Relaxed crystal structures

MnO3 (P4/mmm), relaxed in r2SCAN+U:
{"group": "P4/mmm", "cell": {"a": 3.731, "c": 3.553}, "sites": [["Mn", "1a", 0, 0, 0], ["O", "1b", 0, 0, 0.5], ["O", "2f", 0, 0.5, 0]]}

MnO3 (Pm-3m), no spin, relaxed in r2SCAN+U:
{"group": "Pm-3m", "cell": {"a": 3.539}, "sites": [["Mn", "1a", 0, 0, 0], ["O", "3d", 0.5, 0, 0]]}

Mn2O5 (Cmmm), relaxed in r2SCAN+U:
{"group": "Cmmm", "cell": {"a": 11.931, "b": 3.724, "c": 3.558}, "sites": [["Mn", "4g", 0.1559, 0, 0], ["O", "2a", 0, 0, 0], ["O", "4h", 0.1465, 0, 0.5], ["O", "4g", 0.3156, 0, 0]]}

GeO2 (I41/amd), no spin, relaxed in r2SCAN+U:
{"group": "I4_1/amd", "origin": 1, "cell": {"a": 3.705, "c": 9.034}, "sites": [["Ge", "4a", 0, 0, 0], ["O", "8e", 0, 0, 0.2071]]}
